Relaxed structures: Im-3m Na(100) on P-6m2 WC(11-20)

5 cells of Na(100) on 6 of WC(11-20), with [01-1] along [1-101]; the film is strained by +0.5% and −2.8% in the plane and +1.9% along its normal. The learned potential PET-MAD placed the film on the substrate, for up to three pairs of terminations. DFT then relaxed up to 6 Å on each side of the interface, with the rest of the substrate held and the rest of the film rigid, and the same atoms of each slab alone.

The interface (C48Na30W48), relaxed in r2SCAN+rVV10:
126
Lattice="2.8329 5.0315 0 -14.1644 5.0315 0 0 0 35.84" pbc="T T F"
C -1.415 0.961 6.843
W -5.666 2.423 6.81
W -2.833 2.423 6.81
W 0 2.423 6.81
C -12.747 5.992 6.843
C -9.914 5.992 6.843
C -7.081 5.992 6.843
C -4.248 5.992 6.843
C -1.416 5.992 6.843
W -11.332 7.454 6.81
W -8.499 7.454 6.81
W -5.666 7.454 6.81
W 0.001 0.006 8.107
C -7.083 3.365 8.138
C -4.25 3.365 8.138
C -1.417 3.365 8.138
C 1.415 3.365 8.138
W -11.331 5.037 8.107
W -8.498 5.037 8.107
W -5.665 5.037 8.107
W -2.832 5.037 8.107
W 0.001 5.037 8.107
C -9.916 8.396 8.138
C -7.083 8.396 8.138
C -1.418 0.836 9.608
W -5.666 2.526 9.608
W -2.833 2.526 9.608
W 0 2.526 9.608
C -12.75 5.867 9.608
C -9.917 5.867 9.608
C -7.084 5.867 9.608
C -4.251 5.867 9.608
C -1.418 5.867 9.608
W -11.332 7.557 9.608
W -8.499 7.557 9.608
W -5.666 7.557 9.608
W 0.001 0 11.052
C -7.084 3.351 11.057
C -4.252 3.351 11.057
C -1.419 3.351 11.057
C 1.414 3.351 11.057
W -11.33 5.031 11.052
W -8.498 5.031 11.052
W -5.665 5.031 11.052
W -2.832 5.031 11.052
W 0.001 5.031 11.052
C -9.917 8.382 11.057
C -7.084 8.382 11.057
C -1.416 0.841 12.502
W -5.666 2.515 12.512
W -2.833 2.515 12.512
W 0 2.515 12.513
C -12.748 5.872 12.502
C -9.915 5.872 12.502
C -7.082 5.872 12.501
C -4.249 5.872 12.501
C -1.416 5.872 12.501
W -11.332 7.546 12.513
W -8.499 7.546 12.512
W -5.666 7.546 12.512
W -2.833 5.036 13.95
W -0.001 0.005 13.951
C -7.082 3.352 13.959
C -4.25 3.352 13.959
C -1.416 3.353 13.957
C 1.416 3.352 13.96
W -11.331 5.036 13.952
W -8.498 5.035 13.952
W -5.666 5.035 13.951
W 0 5.037 13.952
C -9.915 8.383 13.958
C -7.082 8.384 13.957
C -1.419 0.854 15.409
W -5.667 2.516 15.437
W -2.834 2.517 15.434
W -0.001 2.517 15.438
C -12.748 5.887 15.41
C -9.912 5.885 15.41
C -7.077 5.881 15.41
C -4.252 5.882 15.405
C -1.416 5.887 15.405
W -11.332 7.545 15.437
W -8.497 7.547 15.432
W -5.665 7.548 15.434
C -4.237 3.471 16.748
C -1.408 3.496 16.713
C 1.414 3.493 16.725
C -9.913 8.53 16.698
C -7.088 8.529 16.706
C -7.086 3.471 16.752
W -11.334 4.972 16.784
W -8.488 4.971 16.786
W -5.658 4.969 16.788
W -2.835 4.973 16.774
W -0.002 4.977 16.791
W -11.336 9.999 16.779
Na 0.983 2.106 18.705
Na -5.61 2.444 18.661
Na -2.299 2.478 18.713
Na -9.848 7.172 18.675
Na -6.22 7.387 18.669
Na 1.742 4.74 19.856
Na -4.026 5.043 20.117
Na -11.447 4.568 20.188
Na -7.67 4.933 20.156
Na -0.946 6.253 21.491
Na -0.889 3.18 22.163
Na -10.183 6.666 22.524
Na -6.343 7.47 22.5
Na -5.562 3.581 22.78
Na -14.014 5.13 22.857
Na -2.602 1.851 25.017
Na 1.364 2.857 25.017
Na -7.701 4.87 25.017
Na -3.735 5.876 25.017
Na -8.834 8.895 25.017
Na -0.053 0.342 27.122
Na -5.152 3.36 27.122
Na -1.186 4.367 27.122
Na -10.251 6.379 27.122
Na -6.285 7.386 27.122
Na -2.6 1.851 29.318
Na 1.366 2.857 29.318
Na -7.699 4.87 29.318
Na -3.733 5.876 29.318
Na -8.832 8.895 29.318

The strained slab of Im-3m Na(100) alone (Na30), relaxed in r2SCAN+rVV10:
30
Lattice="2.8329 5.0315 0 -14.1644 5.0315 0 0 0 24" pbc="T T F"
Na -0.056 0.312 6.641
Na -5.151 3.329 6.65
Na -1.195 4.343 6.644
Na -10.242 6.344 6.641
Na -6.278 7.352 6.648
Na -2.601 1.819 8.842
Na 1.364 2.83 8.834
Na -7.698 4.844 8.848
Na -3.733 5.85 8.85
Na -8.835 8.865 8.837
Na -0.053 0.315 10.944
Na -5.153 3.332 10.945
Na -1.184 4.333 10.945
Na -10.254 6.351 10.945
Na -6.287 7.36 10.951
Na -2.604 1.824 13.058
Na 1.362 2.83 13.058
Na -7.703 4.843 13.058
Na -3.737 5.849 13.058
Na -8.836 8.868 13.058
Na -0.055 0.315 15.162
Na -5.154 3.334 15.162
Na -1.188 4.34 15.162
Na -10.253 6.352 15.162
Na -6.287 7.359 15.162
Na -2.602 1.824 17.359
Na 1.364 2.83 17.359
Na -7.701 4.843 17.359
Na -3.735 5.849 17.359
Na -8.834 8.868 17.359
